Relaxed point defects in Al2SeO6 (Pnnm)

Each is one defect in a periodic cell, named by the atoms that it adds and removes. Nearby atoms may have rearranged, and its site needn't be the most stable one. Unless it was free, the lattice is the bulk crystal's, which may come from another functional.

One interstitial Al atom (Al25O72Se12, charge +2, atomic moments summing to 0.9 μB), loosely relaxed in r2SCAN:
109
Lattice="-4.4746 -4.7742 -7.9274 -4.4746 -4.7742 7.9274 -4.4746 9.5484 0" pbc="T T T"
O -5.534 -3.149 -6.688
O -7.866 3.269 -6.666
Al -4.736 -4.757 -6.385
O -7.741 5.566 -5.555
Al -6.735 -2.384 -5.463
Al -6.682 2.351 -5.42
O -5.688 -0.802 -5.259
O -7.688 0.77 -5.258
O -5.748 -5.592 -5.216
O -5.818 -3.293 -3.969
O -3.188 -1.477 -3.96
Se -6.675 -0.018 -3.958
O -10.299 1.508 -3.97
O -5.76 1.474 -3.96
Se -6.752 -4.779 -3.932
O -7.594 -1.51 -3.949
O -7.574 3.156 -3.942
Se -6.711 4.773 -3.837
O -5.722 -5.558 -2.653
O -7.734 -3.982 -2.654
O -10.176 -0.779 -2.68
O -5.691 -0.794 -2.655
O -7.688 0.766 -2.671
O -3.256 0.791 -2.655
O -5.66 3.965 -2.623
O -7.761 5.58 -2.624
Al -11.185 2.38 -2.464
Al -6.7 -2.386 -2.44
Al -2.266 -2.361 -2.442
Al -6.681 2.359 -2.441
Al -8.922 -0.002 -1.578
Al -8.948 -4.776 -1.515
Al -4.509 -4.766 -1.495
Al -4.474 -0.002 -1.493
Al -4.438 4.763 -1.495
O -7.928 -6.393 -1.282
O -9.969 -3.159 -1.283
O -5.506 -3.169 -1.272
O -7.966 -1.606 -1.287
O -3.471 -1.607 -1.272
O -9.949 1.585 -1.299
O -5.476 1.604 -1.272
O -7.93 3.164 -1.293
O -3.441 3.166 -1.272
O -5.491 6.381 -1.294
O -9.874 -0.815 -0.061
O -12.495 0.811 -0.061
Se -8.956 -7.131 -0.013
O -5.382 -5.691 0.007
O -9.846 -5.644 -0.007
O -8.05 -3.909 -0.007
Se -8.94 -2.423 -0.014
Se -4.483 -2.391 0.015
O -5.374 -0.882 0.016
O -0.922 -0.879 -0.005
O -8.026 0.877 -0.005
O -3.574 0.878 0.016
Se -8.915 2.391 -0.034
Se -4.464 2.388 0.016
O -5.348 3.907 0.014
O -8.074 5.638 0.014
O -3.566 5.689 0.007
Se -4.508 7.156 -0.034
Al -11.185 -0.002 0.983
O -7.889 -1.629 1.239
O -7.94 -6.384 1.274
O -9.957 -3.169 1.274
O -5.487 -3.175 1.307
O -3.467 -1.614 1.304
O -10.031 1.502 1.262
O -5.481 1.611 1.303
O -7.986 3.119 1.319
O -3.461 3.172 1.308
O -5.436 6.427 1.319
Al -8.948 -4.776 1.525
Al -4.497 -4.783 1.527
Al -8.685 -0.02 1.543
Al -4.474 -0.002 1.516
Al -4.451 4.78 1.527
O -10.155 -0.795 2.372
Al -6.74 -7.128 2.507
Al -6.687 -2.393 2.464
Al -2.273 -2.405 2.463
Al -6.675 2.401 2.463
O -5.735 -5.547 2.67
O -7.734 -3.975 2.668
O -5.698 -0.776 2.676
O -7.674 0.814 2.711
O -3.25 0.773 2.677
O -5.696 4.006 2.663
O -7.726 5.539 2.663
Se -6.747 -4.759 3.969
O -5.828 -3.267 3.977
O -7.604 -1.485 3.958
O -3.167 -1.51 3.994
Se -6.67 0.001 3.995
O -5.781 1.507 3.994
O -10.322 1.615 3.985
O -7.597 3.264 3.957
Se -6.711 4.773 3.954
O -7.72 5.55 5.247
O -5.733 -5.542 5.256
O -5.688 -0.795 5.273
O -7.7 0.78 5.274
Al -6.722 -2.391 5.487
Al -6.712 2.392 5.463
Al -4.499 -4.775 6.35
O -5.456 -3.171 6.64
O -7.947 3.187 6.628

One interstitial Se atom (Al24O72Se13, charge +4), loosely relaxed in r2SCAN:
109
Lattice="-4.4746 -4.7742 -7.9274 -4.4746 -4.7742 7.9274 -4.4746 9.5484 0" pbc="T T T"
O -5.606 -3.112 -6.663
O -7.924 3.22 -6.587
Al -4.883 -4.743 -6.427
Al -6.684 2.273 -5.453
O -7.732 5.512 -5.492
Al -6.789 -2.375 -5.444
O -7.711 0.769 -5.255
O -5.763 -5.605 -5.202
O -5.705 -0.789 -5.25
O -5.821 -3.303 -3.977
O -3.156 -1.512 -3.971
Se -6.681 -0.023 -3.957
O -5.791 1.507 -3.971
O -7.554 3.283 -4.008
Se -6.775 -4.784 -3.922
O -7.607 -1.504 -3.937
O -10.306 1.51 -3.943
Se -6.706 4.77 -3.847
O -7.732 -3.98 -2.652
O -5.685 -0.778 -2.669
O -7.693 0.797 -2.689
O -3.261 0.774 -2.668
O -5.648 3.985 -2.716
O -7.768 5.557 -2.718
O -5.734 -5.569 -2.644
O -10.172 -0.776 -2.639
Al -6.667 -2.395 -2.46
Al -6.733 -7.169 -2.437
Al -2.289 -2.349 -2.441
Al -6.657 2.344 -2.441
Al -8.877 -0.015 -1.594
Al -8.949 -4.774 -1.532
Al -4.535 -4.759 -1.505
Al -4.473 -0.002 -1.487
Al -4.41 4.757 -1.503
O -7.98 -6.395 -1.267
O -9.918 -3.154 -1.266
O -5.484 -3.169 -1.289
O -7.882 -1.622 -1.291
O -3.471 -1.61 -1.284
O -5.475 1.606 -1.284
O -7.918 3.181 -1.346
O -3.461 3.165 -1.287
O -5.502 6.365 -1.345
O -9.954 1.564 -1.246
Se -8.86 2.42 -0.066
Se -4.56 7.127 -0.063
O -8.211 -8.674 -0.025
Se -9.066 -7.083 -0.02
O -5.364 -5.696 0.004
O -9.901 -5.59 0.002
O -7.996 -3.96 0.003
Se -8.83 -2.466 -0.019
Se -4.471 -2.393 0.014
O -9.679 -0.874 -0.019
O -5.368 -0.888 0.013
O -0.964 -0.904 -0.02
O -7.982 0.904 -0.021
O -3.579 0.884 0.014
Se -4.476 2.389 0.015
O -5.366 3.909 -0.018
O -8.055 5.635 -0.018
O -3.584 5.693 0.005
Se -11.192 0.001 0.939
O -7.996 -6.402 1.286
O -5.462 -3.188 1.303
O -9.901 -3.148 1.286
O -7.816 -1.665 1.266
O -3.46 -1.618 1.299
O -9.976 1.547 1.337
O -5.488 1.614 1.299
O -7.956 3.128 1.301
O -3.486 3.185 1.304
O -5.468 6.417 1.3
Al -8.948 -4.775 1.548
Al -8.545 -0.033 1.497
Al -4.474 -0.002 1.512
Al -8.942 4.771 1.525
Al -4.481 4.774 1.526
O -10.169 -0.74 2.442
Al -6.739 -7.051 2.473
Al -6.633 -2.402 2.484
Al -2.296 -2.413 2.485
Al -6.653 2.409 2.485
O -5.711 -5.548 2.671
O -7.718 -3.988 2.678
O -5.683 -0.771 2.685
O -7.661 0.826 2.724
O -3.264 0.767 2.684
O -5.695 4.011 2.687
O -7.728 5.534 2.687
O -10.342 1.487 3.917
Se -6.741 -4.755 3.97
O -5.814 -3.274 3.99
O -7.6 -1.476 3.952
O -3.186 -1.515 4.009
Se -6.649 0.007 4.004
O -5.763 1.512 4.008
O -7.591 3.262 3.985
Se -6.711 4.773 3.981
O -5.728 -5.575 5.238
O -5.69 -0.797 5.275
O -7.688 0.792 5.283
O -7.725 5.547 5.287
Al -6.755 -2.382 5.468
Al -6.689 2.392 5.49
Al -4.544 -4.763 6.333
O -5.538 -3.154 6.636
O -7.941 3.208 6.683

One interstitial Se atom (Al24O72Se13, charge +3, atomic moments summing to 0.9 μB), loosely relaxed in r2SCAN:
109
Lattice="-4.4746 -4.7742 -7.9274 -4.4746 -4.7742 7.9274 -4.4746 9.5484 0" pbc="T T T"
O -5.62 -3.104 -6.691
O -7.926 3.217 -6.576
Al -4.867 -4.711 -6.445
O -7.761 5.557 -5.65
Al -6.772 -2.374 -5.454
Al -6.665 2.296 -5.429
O -5.688 -0.799 -5.26
O -7.687 0.766 -5.25
O -5.751 -5.59 -5.217
O -5.802 -3.304 -3.98
O -3.19 -1.482 -3.963
Se -6.657 -0.036 -3.962
O -5.757 1.478 -3.964
Se -6.756 -4.785 -3.93
O -7.588 -1.515 -3.948
O -10.299 1.507 -3.95
O -7.541 3.17 -3.927
Se -6.711 4.773 -3.721
O -7.72 -3.985 -2.667
O -10.173 -0.78 -2.662
O -5.666 -0.795 -2.669
O -7.672 0.762 -2.68
O -3.281 0.791 -2.669
O -5.719 -5.57 -2.648
O -5.65 3.974 -2.604
O -7.771 5.571 -2.603
Al -6.655 -2.402 -2.463
Al -6.722 -7.17 -2.441
Al -2.276 -2.328 -2.428
Al -6.67 2.325 -2.428
Al -8.876 -0.036 -1.601
Al -8.949 -4.776 -1.548
Al -4.544 -4.769 -1.469
Al -4.473 -0.002 -1.481
Al -4.403 4.767 -1.468
O -7.978 -6.384 -1.298
O -9.919 -3.167 -1.298
O -5.486 -3.172 -1.273
O -7.867 -1.642 -1.317
O -3.468 -1.603 -1.266
O -9.943 1.564 -1.259
O -5.478 1.599 -1.266
O -7.922 3.169 -1.309
O -3.461 3.169 -1.273
O -5.499 6.377 -1.309
O -8.225 -8.64 -0.102
O -9.67 -0.909 -0.1
Se -9.06 -7.079 -0.044
O -5.373 -5.702 0.014
O -9.903 -5.587 -0.021
O -7.995 -3.963 -0.021
Se -8.837 -2.47 -0.044
Se -4.472 -2.395 0.027
O -5.364 -0.887 0.022
O -0.958 -0.894 -0.013
O -7.988 0.891 -0.014
O -3.583 0.883 0.022
Se -8.879 2.401 -0.048
Se -4.475 2.391 0.027
O -5.358 3.913 0.016
O -8.063 5.632 0.016
O -3.573 5.698 0.015
Se -4.542 7.144 -0.048
Se -11.187 0 0.992
O -7.802 -1.674 1.237
O -7.989 -6.383 1.265
O -9.908 -3.168 1.264
O -5.466 -3.188 1.313
O -3.46 -1.615 1.308
O -5.487 1.612 1.308
O -7.966 3.126 1.31
O -3.481 3.184 1.313
O -5.457 6.418 1.31
O -9.973 1.551 1.351
Al -8.948 -4.775 1.519
Al -4.482 -4.783 1.541
Al -8.556 -0.066 1.48
Al -4.474 -0.002 1.523
Al -4.465 4.779 1.541
O -10.137 -0.785 2.278
Al -6.758 -7.073 2.499
Al -6.65 -2.404 2.473
Al -2.28 -2.411 2.48
Al -6.668 2.407 2.479
O -5.735 -5.544 2.677
O -7.734 -3.979 2.667
O -5.692 -0.775 2.685
O -7.673 0.812 2.709
O -3.256 0.772 2.685
O -5.697 4.008 2.682
O -7.725 5.537 2.682
O -7.62 -1.474 3.948
Se -6.764 -4.742 3.965
O -5.834 -3.262 3.98
O -3.165 -1.516 3.996
Se -6.667 0.008 3.997
O -5.783 1.513 3.996
O -10.354 1.602 4
O -7.597 3.263 3.978
Se -6.711 4.772 3.974
O -5.749 -5.539 5.247
O -5.702 -0.792 5.26
O -7.703 0.792 5.279
O -7.723 5.551 5.265
Al -6.767 -2.375 5.464
Al -6.7 2.393 5.487
Al -4.546 -4.742 6.326
O -5.554 -3.136 6.611
O -7.952 3.207 6.67

O in place of one Al atom (Al23O73Se12, charge +1), loosely relaxed in r2SCAN:
108
Lattice="-4.4746 -4.7742 -7.9274 -4.4746 -4.7742 7.9274 -4.4746 9.5484 0" pbc="T T T"
O -5.606 -3.078 -6.75
O -7.857 3.109 -6.698
O -4.262 -4.537 -6.184
Al -6.737 -2.38 -5.46
Al -6.733 2.352 -5.483
O -8.012 5.586 -5.358
O -5.709 -0.777 -5.25
O -5.718 -5.598 -5.166
O -7.734 0.775 -5.235
Se -6.714 -4.762 -3.955
O -5.803 -3.261 -3.978
O -7.61 -1.515 -3.951
O -3.103 -1.531 -3.998
Se -6.716 -0.013 -3.958
O -10.302 1.508 -3.962
O -5.839 1.513 -3.946
O -7.589 3.275 -3.933
Se -6.566 4.66 -3.8
O -7.723 -3.978 -2.674
O -10.179 -0.784 -2.673
O -5.701 -0.778 -2.667
O -7.734 0.758 -2.656
O -3.251 0.774 -2.678
O -7.686 5.512 -2.689
O -5.72 -5.546 -2.642
O -5.603 3.919 -2.613
Al -6.715 -7.166 -2.45
Al -6.712 -2.38 -2.439
Al -2.225 -2.37 -2.43
Al -6.723 2.296 -2.386
Al -8.952 -4.759 -1.526
Al -4.495 -4.782 -1.505
Al -8.969 -0.015 -1.512
Al -4.467 -0.004 -1.509
Al -4.392 4.791 -1.446
O -7.943 -6.365 -1.307
O -9.961 -3.163 -1.29
O -5.479 -3.17 -1.308
O -7.941 -1.607 -1.283
O -3.475 -1.617 -1.316
O -9.957 1.606 -1.291
O -5.472 1.591 -1.276
O -7.932 3.162 -1.298
O -3.44 3.16 -1.273
O -5.468 6.333 -1.348
O -0.96 -0.939 -0.134
O -12.475 0.93 -0.091
Se -8.977 -7.167 -0.044
O -5.371 -5.658 0.004
O -9.841 -5.64 -0.015
O -8.058 -3.898 0.005
Se -8.951 -2.392 0.004
Se -4.475 -2.391 -0.006
O -9.841 -0.878 0.016
O -5.363 -0.884 -0.007
O -8.062 0.882 0.002
O -3.575 0.875 0.007
Se -8.947 2.391 -0.006
Se -4.462 2.383 0.02
O -5.354 3.893 0.003
O -8.05 5.649 -0.021
O -3.58 5.679 0.024
Se -4.498 7.211 -0.007
O -7.964 -6.411 1.298
O -9.954 -3.169 1.311
O -5.484 -3.169 1.281
O -7.95 -1.607 1.307
O -3.468 -1.612 1.283
O -9.974 1.6 1.297
O -5.481 1.604 1.299
O -7.941 3.158 1.289
O -3.472 3.177 1.311
O -5.491 6.395 1.283
Al -8.962 -4.78 1.513
Al -8.933 0.003 1.505
Al -4.464 -0.003 1.517
Al -8.924 4.788 1.5
Al -4.487 4.798 1.517
Al -6.64 -7.037 2.386
Al -6.709 -2.387 2.439
Al -6.715 7.146 2.421
Al -6.705 2.39 2.45
O -5.671 -5.519 2.655
O -7.723 -4.004 2.662
O -10.24 -0.753 2.668
O -5.704 -0.781 2.661
O -7.732 0.782 2.672
O -3.246 0.783 2.675
O -5.705 4.001 2.666
O -7.722 5.557 2.663
O -10.375 1.454 3.868
Se -6.715 -4.762 3.96
O -5.826 -3.259 3.952
O -7.61 -1.505 3.959
O -3.138 -1.507 3.96
Se -6.705 -0.001 3.957
O -5.818 1.507 3.959
O -7.605 3.263 3.953
Se -6.715 4.773 3.963
O -5.7 -5.561 5.215
O -5.696 -0.778 5.247
O -7.719 0.774 5.251
O -7.73 5.552 5.255
Al -6.715 -2.382 5.466
Al -6.714 2.388 5.476
Al -8.966 4.744 6.427
O -5.485 -3.169 6.593
O -7.93 3.162 6.61

O in place of one Al atom (Al23O73Se12, charge -1), loosely relaxed in r2SCAN:
108
Lattice="-4.4746 -4.7742 -7.9274 -4.4746 -4.7742 7.9274 -4.4746 9.5484 0" pbc="T T T"
O -7.71 3.08 -6.771
O -5.585 -3.039 -6.71
O -8.509 4.508 -5.829
Al -6.705 -2.4 -5.507
Al -6.667 2.344 -5.467
O -7.744 5.442 -5.298
O -5.865 -5.568 -5.198
O -5.697 -0.773 -5.247
O -7.709 0.782 -5.249
Se -6.773 -4.784 -3.962
O -5.85 -3.279 -3.966
O -7.606 -1.504 -3.969
O -3.112 -1.521 -3.984
Se -6.699 -0.017 -3.968
O -10.317 1.521 -3.961
O -5.802 1.492 -3.948
O -7.556 3.227 -3.926
Se -6.636 4.708 -3.876
O -7.756 -3.973 -2.666
O -10.179 -0.775 -2.681
O -5.699 -0.788 -2.668
O -7.717 0.768 -2.667
O -3.264 0.781 -2.683
O -7.708 5.53 -2.675
O -5.741 -5.553 -2.649
O -5.649 3.967 -2.643
Al -6.721 -2.397 -2.469
Al -6.777 -7.15 -2.422
Al -6.715 2.342 -2.425
Al -6.699 7.173 -2.442
Al -8.949 -4.795 -1.5
Al -4.508 -4.78 -1.532
Al -8.959 -0.004 -1.527
Al -4.476 0.005 -1.514
Al -4.443 4.797 -1.48
O -7.965 -6.34 -1.306
O -9.959 -3.158 -1.29
O -5.49 -3.166 -1.307
O -7.935 -1.6 -1.305
O -3.477 -1.608 -1.313
O -9.954 1.611 -1.306
O -5.485 1.606 -1.291
O -7.938 3.169 -1.301
O -3.468 3.175 -1.288
O -5.484 6.345 -1.334
O -0.939 -0.936 -0.107
O -12.484 0.979 -0.14
Se -9.006 -7.211 0.03
O -5.368 -5.658 -0.002
O -9.823 -5.606 -0.014
O -8.028 -3.872 -0.007
Se -8.937 -2.388 -0.008
Se -4.483 -2.382 -0.01
O -9.822 -0.873 0.001
O -5.375 -0.875 -0.012
O -8.054 0.883 -0.008
O -3.597 0.888 0.001
Se -8.95 2.385 -0.018
Se -4.476 2.402 0.013
O -5.379 3.904 -0.006
O -8.067 5.655 -0.02
O -3.596 5.67 -0.004
Se -4.485 7.222 -0.021
O -7.934 -6.38 1.309
O -9.915 -3.177 1.307
O -5.495 -3.168 1.278
O -7.928 -1.597 1.292
O -3.487 -1.609 1.281
O -9.959 1.603 1.291
O -5.505 1.615 1.285
O -7.944 3.167 1.281
O -3.497 3.192 1.305
O -5.453 6.43 1.314
Al -8.939 -4.802 1.489
Al -4.465 -4.764 1.497
Al -8.938 -0.002 1.505
Al -4.475 0.01 1.513
Al -4.48 4.812 1.513
Al -6.67 -7.076 2.387
Al -6.714 -2.388 2.444
Al -6.712 2.403 2.447
Al -2.257 -2.377 2.45
O -7.727 5.563 2.643
O -5.678 -5.535 2.658
O -7.719 -4.002 2.661
O -10.164 -0.79 2.687
O -5.715 -0.775 2.657
O -7.731 0.789 2.664
O -3.314 0.813 2.686
O -5.707 4.016 2.661
O -5.831 -3.256 3.948
O -10.343 1.49 3.899
O -7.603 3.271 3.939
Se -6.711 -4.766 3.965
O -7.614 -1.503 3.956
O -3.224 -1.516 4.001
Se -6.715 0.003 3.959
O -5.829 1.514 3.957
Se -6.729 4.792 3.961
O -5.704 -5.545 5.233
O -5.722 -0.766 5.248
O -7.728 0.787 5.245
O -7.744 5.544 5.228
Al -6.714 -2.381 5.479
Al -6.711 2.397 5.472
Al -4.48 -4.749 6.481
O -5.527 -3.159 6.597
O -7.935 3.166 6.584

O in place of one Al atom (Al23O73Se12, charge -3), loosely relaxed in r2SCAN:
108
Lattice="-4.4746 -4.7742 -7.9274 -4.4746 -4.7742 7.9274 -4.4746 9.5484 0" pbc="T T T"
O -7.736 2.993 -6.826
O -5.647 -2.978 -6.74
O -4.894 -5.134 -5.868
Al -6.718 -2.393 -5.486
Al -6.72 2.427 -5.51
O -7.727 0.792 -5.258
O -5.713 -0.756 -5.247
O -7.549 5.658 -5.207
O -5.749 -5.776 -5.099
O -7.622 -1.478 -3.965
O -3.109 -1.496 -3.952
Se -6.722 0.023 -3.982
O -10.314 1.478 -3.952
O -5.822 1.523 -3.975
O -7.571 3.309 -3.988
Se -6.686 4.853 -4.003
Se -6.814 -4.781 -3.882
O -5.867 -3.23 -3.948
O -10.154 -0.804 -2.673
O -5.71 -0.76 -2.67
O -7.726 0.805 -2.678
O -3.26 0.793 -2.682
O -5.682 3.991 -2.683
O -5.753 -5.565 -2.557
O -7.79 -3.959 -2.643
O -7.703 5.572 -2.644
Al -6.707 -2.368 -2.473
Al -6.702 2.43 -2.491
Al -6.773 -7.167 -2.406
Al -6.641 7.159 -2.416
Al -8.956 -4.81 -1.471
Al -8.936 -0.001 -1.523
Al -4.479 0.014 -1.527
Al -8.942 4.777 -1.541
Al -4.497 4.787 -1.517
O -7.958 -6.356 -1.283
O -9.946 -3.169 -1.281
O -5.492 -3.158 -1.3
O -7.922 -1.598 -1.305
O -3.478 -1.599 -1.314
O -9.948 1.595 -1.298
O -5.498 1.612 -1.315
O -7.932 3.171 -1.304
O -3.48 3.167 -1.296
O -5.481 6.319 -1.293
O -0.972 -1.015 -0.213
O -12.511 0.943 -0.089
O -5.352 -5.658 0.011
O -9.816 -5.593 -0.008
O -8.011 -3.872 -0.002
Se -8.929 -2.391 0.006
Se -4.478 -2.38 -0.015
O -9.807 -0.875 -0.008
O -5.37 -0.866 -0.006
O -8.036 0.878 -0.013
O -3.605 0.885 -0.015
Se -8.935 2.384 -0.011
Se -4.494 2.397 -0.004
O -5.418 3.869 -0.01
O -3.62 5.582 -0.031
O -8.066 5.651 -0.005
Se -4.431 7.2 0.013
Se -8.998 -7.222 0.056
O -7.939 -6.375 1.32
O -9.895 -3.167 1.316
O -5.491 -3.171 1.289
O -7.903 -1.592 1.283
O -3.47 -1.611 1.299
O -9.919 1.62 1.29
O -5.514 1.593 1.276
O -7.917 3.169 1.282
O -3.525 3.182 1.307
O -5.485 6.383 1.323
Al -8.937 -4.801 1.501
Al -4.481 -4.782 1.497
Al -8.945 0 1.512
Al -4.469 0.008 1.506
Al -4.492 4.806 1.489
Al -6.701 2.388 2.444
Al -6.71 -2.395 2.45
Al -11.162 2.408 2.453
Al -6.784 7.082 2.457
O -3.3 0.811 2.644
O -5.689 -5.543 2.655
O -7.717 -3.996 2.666
O -10.117 -0.787 2.667
O -5.699 -0.784 2.662
O -7.706 0.78 2.659
O -5.705 3.992 2.666
O -7.751 5.515 2.665
O -5.823 -3.253 3.948
O -7.591 3.237 3.95
Se -6.698 -4.773 3.97
O -3.212 -1.602 4.024
O -7.598 -1.508 3.957
Se -6.703 -0.002 3.964
O -5.807 1.504 3.96
O -10.171 1.552 4.048
Se -6.719 4.753 3.987
O -5.688 -5.521 5.233
O -7.701 0.764 5.25
O -5.706 -0.78 5.253
O -7.726 5.509 5.263
Al -6.709 -2.39 5.49
Al -6.705 2.371 5.489
Al -4.477 -4.779 6.505
O -5.516 -3.163 6.598
O -7.919 3.144 6.564

O in place of one Al atom (Al23O73Se12, charge -5, atomic moments summing to 1.8 μB), loosely relaxed in r2SCAN:
108
Lattice="-4.4746 -4.7742 -7.9274 -4.4746 -4.7742 7.9274 -4.4746 9.5484 0" pbc="T T T"
O -5.671 -2.944 -6.758
O -7.758 2.993 -6.794
O -4.984 -5.055 -5.968
Al -6.746 -2.371 -5.476
Al -6.714 2.415 -5.499
O -5.734 -0.729 -5.258
O -7.74 0.811 -5.255
O -7.612 5.61 -5.198
O -9.93 3.68 -5.115
O -5.858 -3.106 -3.969
O -3.113 -1.508 -3.989
O -7.655 -1.434 -3.954
Se -6.728 0.032 -3.968
O -10.28 1.44 -3.955
O -5.832 1.537 -3.971
O -7.581 3.291 -3.974
Se -6.711 4.833 -3.978
Se -6.807 -4.74 -3.885
O -10.151 -0.824 -2.675
O -5.724 -0.723 -2.672
O -7.735 0.813 -2.667
O -3.267 0.811 -2.698
O -5.689 3.995 -2.681
O -7.802 -3.947 -2.633
O -7.698 5.555 -2.645
O -5.712 -5.619 -2.539
Al -6.665 -2.369 -2.469
Al -6.713 2.424 -2.468
Al -6.744 -7.161 -2.407
Al -6.677 7.184 -2.425
Al -8.947 -4.802 -1.48
Al -4.488 -4.777 -1.488
Al -8.937 -0.016 -1.522
Al -4.463 0.012 -1.494
Al -4.5 4.797 -1.524
O -5.526 -3.232 -1.381
O -3.416 -1.488 -1.449
O -7.963 -6.36 -1.281
O -9.95 -3.172 -1.281
O -7.92 -1.604 -1.3
O -9.97 1.538 -1.285
O -5.475 1.66 -1.332
O -7.96 3.106 -1.297
O -3.47 3.21 -1.313
O -5.472 6.347 -1.319
O -0.951 -0.989 -0.187
O -12.532 0.949 -0.089
Se -9.01 -7.204 0.041
O -5.434 -5.763 0.037
O -9.816 -5.577 -0.021
O -8.011 -3.883 0.005
Se -8.917 -2.402 0.007
Se -4.438 -2.382 -0.023
O -9.814 -0.901 -0.002
O -5.352 -0.672 -0.007
O -8.051 0.842 0
O -3.546 0.982 -0.036
Se -8.958 2.348 0.002
Se -4.49 2.43 -0.009
O -5.42 3.905 -0.024
O -8.054 5.387 -0.008
O -3.618 5.601 -0.042
Se -4.433 7.198 0.01
O -7.958 -6.384 1.32
O -9.902 -3.171 1.315
O -7.906 -1.608 1.293
O -9.951 1.557 1.304
O -5.507 1.644 1.263
O -7.959 3.102 1.311
O -3.515 3.244 1.293
O -5.497 6.378 1.301
O -5.542 -3.285 1.403
Al -8.94 -4.798 1.511
Al -4.498 -4.781 1.466
O -3.327 -1.426 1.47
Al -8.945 -0.021 1.52
Al -4.424 0.013 1.477
Al -4.503 4.814 1.49
Al -6.676 -2.424 2.444
Al -11.185 2.382 2.448
Al -6.702 2.38 2.432
Al -2.328 -2.442 2.491
O -3.368 0.938 2.626
O -5.69 -5.582 2.667
O -7.747 -4.003 2.688
O -10.129 -0.796 2.673
O -5.697 -0.778 2.668
O -7.708 0.768 2.66
O -5.707 3.981 2.661
O -7.736 5.493 2.679
Se -6.692 -0.015 3.95
Se -6.701 -4.781 3.961
O -5.826 -3.259 3.974
O -7.598 -1.514 3.953
O -10.211 1.536 4.023
O -5.811 1.501 3.956
O -7.59 3.224 3.953
Se -6.72 4.743 3.975
O -3.169 -1.682 4.054
O -5.661 -5.525 5.21
O -7.704 0.767 5.241
O -5.703 -0.78 5.252
O -7.704 5.494 5.273
Al -6.727 -2.394 5.478
Al -6.703 2.366 5.477
Al -4.475 -4.774 6.484
O -5.514 -3.155 6.587
O -7.907 3.145 6.575

O in place of one Al atom (Al23O73Se12, charge -2, atomic moments summing to 0.9 μB), loosely relaxed in r2SCAN:
108
Lattice="-4.4746 -4.7742 -7.9274 -4.4746 -4.7742 7.9274 -4.4746 9.5484 0" pbc="T T T"
O -5.671 -2.969 -6.766
O -7.749 2.993 -6.79
O -4.94 -5.017 -5.903
Al -6.713 -2.369 -5.498
Al -6.704 2.408 -5.506
O -7.721 0.777 -5.252
O -5.701 -0.764 -5.244
O -7.589 5.61 -5.193
O -5.73 -5.701 -5.124
O -5.858 -3.275 -3.951
O -7.601 -1.501 -3.96
Se -6.714 0.015 -3.977
O -10.329 1.499 -3.958
O -5.816 1.514 -3.969
O -7.581 3.288 -3.983
Se -6.682 4.821 -3.992
Se -6.82 -4.751 -3.872
O -3.112 -1.507 -3.948
O -7.785 -3.953 -2.651
O -10.161 -0.791 -2.675
O -5.698 -0.769 -2.668
O -7.721 0.791 -2.676
O -3.256 0.786 -2.68
O -5.682 3.982 -2.677
O -5.752 -5.542 -2.621
O -7.696 5.562 -2.641
Al -6.704 2.416 -2.482
Al -6.769 -7.172 -2.405
Al -6.701 -2.352 -2.45
Al -6.645 7.153 -2.419
Al -8.968 -4.8 -1.472
Al -8.94 0 -1.52
Al -4.469 0.011 -1.524
Al -8.931 4.777 -1.537
Al -4.495 4.785 -1.512
O -7.956 -6.342 -1.309
O -9.946 -3.164 -1.286
O -5.485 -3.164 -1.303
O -7.924 -1.595 -1.302
O -3.471 -1.606 -1.298
O -9.951 1.604 -1.305
O -5.496 1.604 -1.304
O -7.94 3.168 -1.309
O -3.478 3.161 -1.289
O -5.471 6.333 -1.292
O -0.954 -0.993 -0.155
O -12.514 0.951 -0.091
Se -9.002 -7.214 0.039
O -5.356 -5.652 -0.006
O -9.813 -5.593 -0.015
O -8.01 -3.873 -0.011
Se -8.929 -2.392 0.008
Se -4.471 -2.388 -0.011
O -9.81 -0.878 -0.005
O -5.365 -0.883 -0.002
O -8.043 0.882 -0.011
O -3.607 0.877 0.001
Se -8.943 2.384 -0.009
Se -4.495 2.395 0
O -5.416 3.87 -0.004
O -3.617 5.584 -0.029
O -8.058 5.654 0.001
Se -4.414 7.202 0.018
O -7.95 -6.385 1.314
O -9.895 -3.175 1.313
O -5.486 -3.167 1.284
O -7.905 -1.595 1.283
O -3.468 -1.613 1.301
O -9.932 1.615 1.287
O -5.504 1.59 1.292
O -7.928 3.17 1.282
O -3.529 3.176 1.319
O -5.476 6.384 1.325
Al -8.93 -4.799 1.501
Al -4.49 -4.786 1.502
Al -8.947 -0.002 1.514
Al -4.481 0.001 1.509
Al -4.488 4.801 1.495
Al -6.708 2.389 2.447
Al -6.767 7.064 2.43
Al -6.713 -2.397 2.451
Al -11.187 2.383 2.45
O -5.698 -5.557 2.655
O -7.715 -4.001 2.665
O -10.117 -0.794 2.673
O -5.697 -0.786 2.666
O -7.709 0.78 2.662
O -3.252 0.767 2.665
O -5.712 3.999 2.67
O -7.756 5.522 2.668
O -5.822 -3.26 3.945
Se -6.698 -4.781 3.967
O -7.599 -1.51 3.958
O -3.17 -1.529 3.975
Se -6.707 -0.001 3.965
O -10.197 1.535 4.026
O -5.81 1.506 3.96
O -7.597 3.244 3.953
Se -6.723 4.757 3.984
O -5.689 -5.531 5.24
O -5.703 -0.778 5.249
O -7.705 0.766 5.251
O -7.734 5.526 5.251
Al -6.714 -2.39 5.482
Al -6.707 2.375 5.488
Al -4.482 -4.774 6.503
O -5.514 -3.157 6.589
O -7.918 3.153 6.576
